Relaxed structures: amorphous As22Sb22Te32Se24

A learned potential made each cell by melting and quenching, and DFT then relaxed it at 0 K.

A cell of the glass, with its volume free (22 As, 22 Sb, 24 Se and 32 Te atoms), relaxed in r2SCAN+rVV10:
100
Lattice="14.6842 0 0 0 14.6842 0 0 0 14.6842" pbc="T T T"
Se 8.54 0.048 0.042
Se 5.143 8.336 0.433
Se 14.183 11.866 0.354
Sb 11.053 0.488 0.689
Sb 8.363 8.041 0.901
Se 10.815 7.022 1.162
As 1.519 14.547 1.275
Se 14.42 1.498 1.493
As 2.986 1.874 1.501
Te 2.842 11.382 1.62
Te 10.252 11.55 1.649
Sb 9.969 4.587 1.671
Te 6.789 11.265 1.756
Sb 7.021 2.438 1.983
As 0.873 8.962 2.04
As 13.491 10.359 2.111
Se 4.995 0.802 2.413
As 4.752 9.697 2.379
Se 14.211 6.88 2.531
Te 5.617 4.848 2.6
Sb 1.637 5.379 2.711
Se 11.938 3.716 3.252
Se 9.955 0.152 3.667
As 14.46 1.421 3.985
Te 13.783 12.102 4.111
Te 7.181 12.346 4.284
Sb 10.894 12.387 4.305
Se 7.542 8.322 4.441
Te 1.867 14.562 4.354
Te 3.019 7.149 4.5
As 1.202 9.064 4.507
Te 11.498 9.099 4.661
Se 2.69 10.859 4.843
Te 0.667 3.769 4.908
Se 9.642 5.762 4.854
As 12.051 5.41 4.981
Sb 3.592 2.158 5.088
Te 7.868 2.913 5.283
As 10.265 1.564 5.603
Sb 6.189 10.131 5.793
As 9.403 7.937 5.913
Te 6.037 0.916 6.143
Te 4.944 4.753 6.378
Te 12.997 0.167 6.637
Sb 13.204 8.558 6.886
Te 4.175 12.93 7.118
Te 11.681 4.247 7.345
As 1.653 12.055 7.252
Se 2.35 2.006 7.426
Te 9.149 0.118 7.558
Te 13.144 11.248 7.877
Te 7.925 10.503 8.009
Sb 13.803 2.541 8.136
Te 1.171 5.93 8.206
Se 2.118 9.827 8.156
Sb 3.959 6.585 8.289
Te 7.725 6.561 8.274
As 8.269 3.985 8.493
Sb 5.688 3.043 8.622
Se 11.456 7.671 8.641
Sb 3.266 0.146 9.026
Sb 11.503 14.131 8.954
Se 1.149 13.395 9.393
Te 5.831 9.662 9.747
Sb 6.831 13.372 9.658
As 10.797 9.649 9.875
Te 12.094 1.866 10.304
As 1.774 10.221 10.489
As 12.969 10.705 10.452
Te 1.516 2.738 10.613
Te 4.793 5.083 10.615
As 14.463 8.72 10.609
As 1.192 5.364 10.785
As 4.799 11.906 10.751
Te 6.423 1.122 11.06
Te 8.912 4.246 11.064
Se 13.467 5.376 11.117
Sb 7.451 6.636 11.114
Se 3.268 8.398 11.19
Se 8.932 12.934 11.16
Te 10.352 8.044 11.952
Sb 9.027 0.685 12.213
As 3.463 0.343 12.531
Se 14.432 8.741 13.055
As 5.287 11.425 13.137
Se 11.887 14.133 13.056
Te 1.029 14.324 13.204
Sb 0.589 2.621 13.335
Te 8.725 9.803 13.366
Sb 13.596 6.204 13.604
As 2.876 11.082 13.713
As 3.259 2.499 13.811
Sb 2.686 8.428 13.806
Sb 11.859 11.673 13.909
Se 6.558 2.784 14.097
Se 1.239 5.259 14.068
Se 7.979 5.877 14.15
Te 5.069 13.794 14.22
Te 11.271 3.152 14.255
Sb 5.464 5.117 14.475

A cell of the glass, with its volume free (22 As, 22 Sb, 24 Se and 32 Te atoms), relaxed in r2SCAN+rVV10:
100
Lattice="14.7611 0 0 0 14.7611 0 0 0 14.7611" pbc="T T T"
As 4.336 12.406 0.218
Se 2.625 2.311 0.313
Te 13.357 9.952 0.32
As 11.558 2.376 0.427
Sb 0.764 8.074 0.359
Sb 10.449 7.633 0.455
Te 9.044 1.661 0.938
As 6.818 10.18 0.946
Te 5.578 6.967 1.061
Te 14.108 5.065 1.405
Te 5.901 14.238 1.359
Sb 5.456 4.207 1.732
Te 11.368 4.672 1.718
Te 14.47 11.979 1.867
Sb 2.236 0.362 1.972
As 7.16 12.219 2.469
Sb 11.98 13.406 2.506
Te 8.737 7.444 2.662
Te 2.644 4.787 2.813
As 4.312 8.052 3.158
Se 0.301 1.427 3.445
Te 3.171 11.614 3.431
As 12.31 7.551 3.527
Se 0.461 8.76 3.499
Te 7.536 4.146 3.645
Te 10.804 11.039 3.551
Te 9.195 14.599 3.724
Te 4.033 1.093 4.022
Sb 14.537 6.135 4.148
As 5.642 11.735 4.381
As 4.32 5.94 4.548
Sb 11.286 1.804 4.573
As 10.306 6.581 4.616
Te 6.175 9.184 4.674
Sb 1.878 2.756 5.028
Sb 2.122 9.651 5.288
As 12.47 9.127 5.421
Sb 7.15 1.968 5.508
As 1.939 13.465 5.522
Se 13.449 3.739 5.561
Sb 9.947 12.712 5.748
Se 10.214 8.51 6.081
Se 2.734 6.312 6.245
Te 12.215 14.353 6.156
Te 0.302 11.559 6.338
Te 9.591 3.13 6.4
As 12.308 5.306 7.01
Te 13.921 7.401 7.101
Te 0.877 0.708 7.204
Te 4.025 13.152 7.183
Se 5.797 3.24 7.312
Se 7.31 10.923 7.454
Se 6.42 7.245 7.759
Sb 5.118 9.517 7.924
Te 8.395 14.755 8.109
Se 11.429 10.553 8.218
Sb 4.379 5.828 8.455
Se 0.817 4.087 8.754
As 2.765 14.727 8.876
Se 12.141 2.235 9.178
Se 2.742 7.759 9.181
Sb 6.812 12.739 9.331
As 13.877 13.729 9.428
Sb 6.587 1.732 9.528
Sb 13.131 4.655 9.497
Te 10.162 6.707 9.491
As 10.817 12.417 9.549
Sb 12.242 8.557 9.842
Se 1.355 13.175 10.173
Se 8.513 3.376 10.271
As 13.911 1.256 10.458
Se 5.464 9.993 10.494
As 1.802 4.703 10.879
Te 3.709 2.807 10.974
Te 1.006 9.916 11.108
Te 8.818 11.642 11.066
Se 5.726 6.301 11.205
Te 12.734 12.293 11.336
Sb 3.755 8.327 11.505
Sb 8.866 8.176 11.646
Se 6.734 0.073 11.89
As 9.094 14.719 12.062
Se 11.202 9.243 12.185
Te 0.215 7.543 12.315
As 12.372 0.79 12.351
As 9.064 2.483 12.427
Se 0.275 3.95 12.608
As 11.504 3.136 12.795
Sb 1.345 1.528 12.915
Sb 4.522 4.751 12.879
Te 3.205 13.431 12.866
Sb 0.912 11.66 13.495
Te 8.774 6.088 13.577
Se 6.014 11.251 13.727
Te 6.625 3.183 14.034
Se 14.012 0.507 14.123
Te 9.171 10.164 14.546
As 9.079 14.01 14.502
Se 2.504 9.995 14.711
Se 11.389 13.359 14.701

A cell of the glass, with its volume free (22 As, 22 Sb, 24 Se and 32 Te atoms), relaxed in r2SCAN+rVV10:
100
Lattice="14.6346 0 0 0 14.6346 0 0 0 14.6346" pbc="T T T"
Se 12.637 13.828 0.098
Te 13.596 10.353 0.212
As 10.42 8.304 0.28
As 7.071 9.762 0.283
Se 4.445 0.62 0.407
Sb 3.474 8.007 0.386
Te 3.894 11.12 0.361
Te 6.894 12.371 0.543
Se 9.489 12.812 0.597
As 0.161 4.374 0.667
As 1.027 2.076 0.881
Se 7.618 5.763 0.895
As 12.55 3.284 0.951
Se 11.584 5.477 1.46
As 3.389 2.362 1.641
Te 1.092 13.473 1.74
Sb 7.134 3.185 1.76
Se 9.49 2.393 2.07
Te 1.237 8.052 2.129
Te 8.803 9.092 2.199
Se 5.146 7.744 2.48
Sb 12.143 10.617 2.733
As 2.888 11.736 2.728
Sb 0.239 5.08 3.255
Se 2.775 4.619 3.614
Se 4.44 13.367 3.568
Te 11.825 8.079 3.678
Sb 2.619 0.636 3.812
Te 11.46 14.222 3.968
Sb 3.27 7.247 4.128
Sb 8.541 12.401 4.082
Te 14.486 2.362 4.213
Se 14.236 11.261 4.189
Te 6.463 4.198 4.351
Te 8.428 6.132 4.471
Te 6.187 10.869 4.868
Se 7.456 14.587 4.951
Sb 9.592 1.447 5.108
Te 11.661 4.361 5.367
Se 0.969 13.848 5.532
Se 2.506 9.77 5.761
Te 4.283 1.734 5.942
Sb 14.536 9.298 5.855
Sb 7.737 9.077 6.355
Se 9.271 11.658 6.528
Te 5.344 7.293 6.6
Sb 12.511 13.819 6.628
As 0.472 2.9 6.733
Sb 2.916 4.08 6.804
As 11.616 11.244 6.845
Te 13.788 5.209 6.926
Sb 9.638 5.42 7.078
Te 11.027 8.055 7.22
As 1.665 0.203 7.566
Se 8.235 2.952 7.608
Te 10.593 0.77 7.794
Te 3.558 12.977 7.988
As 6.224 4.075 8.122
Sb 3.41 8.83 8.078
Te 0.361 10.927 8.189
Se 1.679 6.937 8.536
As 14.253 14.022 8.854
As 4.966 0.575 9.117
Te 7.222 13.868 9.149
Te 7.501 6.223 9.167
Te 7.632 9.815 9.193
As 11.132 11.352 9.279
As 10.123 9.064 9.515
Te 2.677 3.32 9.599
Se 13.622 1.481 9.678
Te 11.185 4.45 9.662
As 13.285 10.452 10.147
Sb 13.036 6.591 10.2
Te 5.764 2.954 10.486
Se 4.933 6.823 10.474
As 3.057 12.513 10.558
As 8.381 2.461 10.796
Se 4.894 11.018 10.953
As 8.993 4.928 11.076
Sb 2.256 6.026 11.088
As 6.462 12.857 11.472
As 4.474 14.395 11.451
Se 14.488 4.966 11.59
Se 13.909 12.302 11.573
Se 10.529 14.259 11.733
Sb 13.054 0.553 12.186
Se 11.91 7.821 12.233
Se 5.781 7.881 12.381
Te 1.454 8.662 12.369
Te 1.359 1.69 12.968
Te 8.891 9.4 13.046
Te 11.783 3.104 13.074
Te 7.444 1.678 13.166
Sb 6.247 5.376 13.151
Sb 11.496 12.084 13.184
Sb 13.967 7.644 13.912
Sb 2.594 13.821 13.893
Te 3.645 4.957 14.046
Sb 10.009 0.713 14.229
As 9.917 5.864 14.431

A cell of the glass, with its volume free (22 As, 22 Sb, 24 Se and 32 Te atoms), relaxed in r2SCAN+rVV10:
100
Lattice="14.6692 0 0 0 14.6692 0 0 0 14.6692" pbc="T T T"
Sb 6.898 6.419 0.036
Te 5.47 9.425 0.093
Se 6.784 13.834 0.407
Se 2.253 6.983 0.505
Sb 14.091 11.236 0.535
Sb 9.972 0.839 0.844
Se 12.562 1.528 0.814
As 10.945 7.534 0.948
Te 2.332 13.571 0.862
Te 2.95 9.321 1.233
Te 5.175 2.053 1.326
Se 9.794 5.465 1.597
As 3.321 5.322 1.927
Se 1.325 2.421 2.274
Se 5.439 6.241 2.381
Te 9.11 11.102 2.4
As 3.14 0.814 2.505
Se 13.394 5.103 2.575
Sb 14.101 0.545 2.747
Se 12.792 12.144 2.686
Te 4.827 12.327 2.983
Sb 11.361 3.45 3.133
Te 0.018 8.581 3.126
Sb 6.62 10.01 3.28
Se 10.06 0.334 3.402
Sb 12.153 7.251 3.395
Te 6.495 1.943 3.893
As 7.802 14.312 3.913
Sb 0.232 11.27 3.978
Sb 8.111 5.144 4.091
Te 2.515 5.875 4.509
Se 12.943 1.757 4.743
Te 8.512 7.887 4.683
Se 4.289 8.762 4.857
Sb 0.283 3.991 4.955
As 4.493 3.997 5.043
Te 2.248 14.201 5.318
Se 10.279 4.359 5.377
As 4.36 12.534 5.503
Se 7.213 10.931 5.699
As 3.071 10.446 6.031
Te 11.749 12.72 6.101
Se 8.245 14.365 6.363
Te 6.364 5.135 6.455
As 13.913 11.282 6.484
Te 13.677 6.011 6.624
Sb 6.429 8.588 6.682
Te 11.635 8.887 6.814
As 1.032 7.706 6.943
As 5.045 1.018 6.957
Se 7.405 1.741 7.162
Te 1.423 2.517 7.264
As 3.953 3.258 7.347
Te 1.077 12.943 7.489
Sb 9.853 6.836 7.823
Sb 10.008 10.951 7.787
Te 11.679 1.951 7.971
As 2.599 6.32 8.32
Sb 5.852 12.557 8.389
Te 4.105 10.295 8.486
Se 8.394 8.749 8.828
Sb 12.775 14.164 8.861
As 0.849 4.776 9.247
Te 0.266 8.946 9.181
Te 4.223 0.026 9.3
As 9.74 2.112 9.702
Te 11.746 6.211 9.888
Te 7.97 4.809 9.996
As 8.901 14.432 9.96
As 2.221 7.702 10.433
Te 11.192 11.116 10.425
Se 14.655 0.582 10.473
Se 2.508 3.514 10.566
Te 7.085 11.596 10.807
Sb 13.583 2.893 10.904
Sb 6.431 7.171 10.903
As 11.075 13.709 10.927
Sb 0.084 11.766 11.203
As 0.492 6.243 11.411
Se 7.985 0.749 11.998
Sb 9.968 5.403 11.962
Te 5.191 9.811 11.952
Te 2.692 12.653 12.001
Te 11.05 2.288 12.054
As 5.997 3.697 12.162
Te 8.611 8.001 12.511
Sb 12.687 8.599 12.456
Sb 5.762 14.181 12.627
As 1.831 4.576 12.654
Se 0.486 9.611 12.669
As 4.982 5.871 12.85
Te 4.078 1.851 13.162
As 1.493 0.028 13.26
Se 14.607 3.206 13.303
Te 13.712 13.467 13.329
Te 7.758 3.747 14.117
Se 12.564 6.523 14.083
Se 11.847 10.218 14.366
Se 10.588 13.269 14.431
Sb 8.407 11.863 14.473

A cell of the glass, with its volume free (22 As, 22 Sb, 24 Se and 32 Te atoms), relaxed in r2SCAN+rVV10:
100
Lattice="14.7135 0 0 0 14.7135 0 0 0 14.7135" pbc="T T T"
Te 7.532 5.147 0.186
Sb 7.739 9.936 0.237
Te 6.031 2.773 0.524
Sb 0.196 7.85 0.544
Se 12.253 13.861 0.472
Se 5.468 8.724 0.733
As 3.057 12.492 0.676
Sb 10.542 7.405 0.934
As 3.81 0.086 1.207
Te 1.51 1.29 1.432
Se 0.748 5.368 1.441
Sb 10.865 11.948 1.583
Te 6.464 12.334 1.713
Se 3.888 5.959 1.924
Sb 0.538 11.398 2.162
Sb 13.044 4.908 2.274
Sb 6.346 6.805 2.337
Se 9.012 8.994 2.354
Se 1.518 9.009 2.549
Se 12.687 7.533 2.558
Te 9.97 2.935 2.79
Sb 4.143 3.506 2.804
Te 13.416 0.883 3.386
Te 12.697 10.958 3.45
Te 9.256 13.443 3.563
Te 9.481 5.52 3.676
As 4.384 10.315 3.692
Sb 7.587 1.72 3.824
Te 4.386 14.574 3.791
Sb 1.486 1.022 4.276
Te 6.308 4.249 4.441
Se 1.95 3.59 4.721
Se 6.453 10.887 4.796
Se 13.302 4.617 4.876
Te 2.328 11.669 4.997
Te 4.306 8.015 5.123
Sb 11.62 6.537 5.374
Sb 11.669 1.539 5.487
As 8.189 7.905 5.773
Te 10.863 13.488 5.835
Te 9.955 9.71 6.327
Sb 1.305 9.309 6.425
As 6.188 9.208 6.545
Te 8.111 1.764 6.644
Te 0.307 13.704 6.585
Te 7.658 13.812 7.12
Sb 4.874 2.172 7.151
Te 4.849 14.043 7.247
Sb 1.238 3.983 7.289
Se 13.891 10.635 7.379
Te 13.611 1.274 7.549
Te 10.551 5.291 7.697
Se 14.369 7.042 7.745
As 8.157 6.424 7.775
Se 3.272 5.562 7.855
Se 2.444 1.925 8.245
As 12.898 8.777 8.604
Te 2.958 9.686 8.711
As 1.884 13.445 8.678
Sb 8.427 10.496 8.808
As 12.102 13.161 9.175
Se 5.944 2.986 9.374
Se 8.233 7.999 9.57
As 1.139 11.312 9.91
As 11.508 2.128 10.023
As 9.214 3.035 9.963
Sb 1.268 7.068 9.978
Se 10.417 14.701 9.957
As 0.548 0.276 10.116
Sb 3.853 4.299 10.175
Te 10.836 11.094 10.329
Se 14.705 4.689 10.394
Se 5.192 6.4 10.913
Te 14.055 8.964 11.022
As 4.029 13.331 11.052
Sb 11.736 6.505 11.303
Te 6.642 10.46 11.335
Te 13.731 13.162 11.326
Te 9.254 5.123 11.584
Sb 7.618 13.065 11.573
Te 2.484 0.615 11.835
As 2.715 11.401 11.933
Te 8.106 1.764 12.045
As 10.292 8.641 12.265
As 11.737 2.916 12.362
As 5.508 13.974 12.949
Sb 0.445 4.513 12.972
Te 2.183 7.561 13.056
As 10.96 13.961 13.109
Te 13.96 1.897 13.232
Te 4.014 3.346 13.352
Se 8.384 7.654 13.42
Sb 4.678 6.192 13.488
As 1.341 12.723 13.546
Se 12.917 5.869 13.58
As 10.173 1.557 13.666
Se 8.84 13.12 13.919
Se 11.581 9.355 14.178
As 5.114 11.871 14.168
Se 14.663 10.847 14.316

A cell of the glass, with its volume free (22 As, 22 Sb, 24 Se and 32 Te atoms), relaxed in r2SCAN+rVV10:
100
Lattice="14.7471 0 0 0 14.7471 0 0 0 14.7471" pbc="T T T"
As 0.078 13.17 0.025
Te 3.684 12.027 0.101
As 13.276 9.208 0.224
Se 10.719 13.895 0.328
Se 12.791 1.906 0.42
Te 9.51 3.041 0.474
Sb 12.691 5.688 0.551
As 7.88 5.105 0.718
Te 1.659 3.182 1.048
As 1.274 11.199 1.015
Se 14.569 7.449 1.204
As 6.782 0.296 1.268
Te 5.53 4.087 1.44
Te 2.775 0.677 1.56
Te 10.647 7.25 1.67
Sb 10.444 11.982 1.98
As 13.62 0.698 2.33
Te 3.884 7.948 2.337
Te 13.098 10.842 2.329
As 8.692 1.404 2.399
Te 4.105 12.516 2.856
As 8.828 5.206 3.008
Sb 6.968 12.948 2.956
As 14.743 2.857 3.086
Te 12.669 4.501 3.121
As 11.548 1.085 3.728
As 7.394 7.067 3.767
Sb 4.976 5.841 3.906
Te 7.384 3.052 3.977
Se 10.759 13.515 4.096
Te 3.743 2.334 4.307
Te 1.349 5.689 4.58
Te 1.277 9.268 4.588
As 3.894 9.353 4.622
Se 10.058 9.474 4.573
Sb 11.995 7.723 4.679
Te 0.548 13.147 4.76
Se 6.992 14.501 5.084
As 1.302 3.16 5.292
As 12.917 1.172 5.896
Sb 3.711 14.687 5.875
Te 10.545 5.55 5.97
Se 13.309 3.499 6.112
Se 4.511 7.55 6.195
Te 6.923 10.41 6.246
Te 7.988 6.635 6.309
Se 1.174 0.158 6.541
Te 12.4 12.534 6.459
Sb 0.817 11.054 6.789
As 9.308 9.51 6.854
Sb 1.817 6.933 7.061
Sb 7.432 13.008 7.229
Te 12.852 8.997 7.279
Te 3.565 11.443 7.433
As 9.973 11.943 7.388
Te 11.03 0.942 7.733
Te 5.484 3.352 7.747
Sb 8.234 2.422 7.777
As 4.786 0.854 8.192
Se 2.281 4.645 8.28
Te 13.692 6.539 8.328
Se 13.311 12.725 8.873
Sb 13.365 0.876 9.398
Sb 2.389 1.397 9.405
Te 9.252 4.448 9.472
Te 6.057 7.508 9.457
Sb 3.272 9.272 9.628
Se 8.214 0.705 9.721
Se 0.695 10.046 9.851
Sb 10.564 12.436 9.947
Sb 4.223 5.15 10.021
Te 9.94 8.183 10.05
Se 7.871 11.949 10.334
Sb 4.507 12.963 10.3
Te 12.711 3.59 10.366
Se 2.027 13.805 10.445
Sb 14.502 7.854 10.797
As 11.574 10.088 10.859
As 5.704 1.562 11.1
Se 3.438 2.59 11.521
Te 2.386 7.06 11.544
Sb 9.318 2.588 11.579
As 6.775 6.224 11.64
Se 4.196 10.752 11.628
Se 12.546 0.057 11.77
Se 0.044 3.347 11.806
Sb 8.02 10.15 12.133
Se 5.374 14.306 12.435
Sb 9.148 7.14 12.602
Se 10.44 4.948 12.691
Se 14.299 11.927 12.728
Se 6.943 2.758 12.77
Se 10.467 10.644 12.93
Sb 14.411 1.163 13.216
Te 5.614 7.549 13.602
As 0.56 9.967 13.739
Sb 8.287 14.023 13.992
As 2.195 14.184 13.957
Te 3.951 5.47 14.22
Te 7.348 11.454 14.603
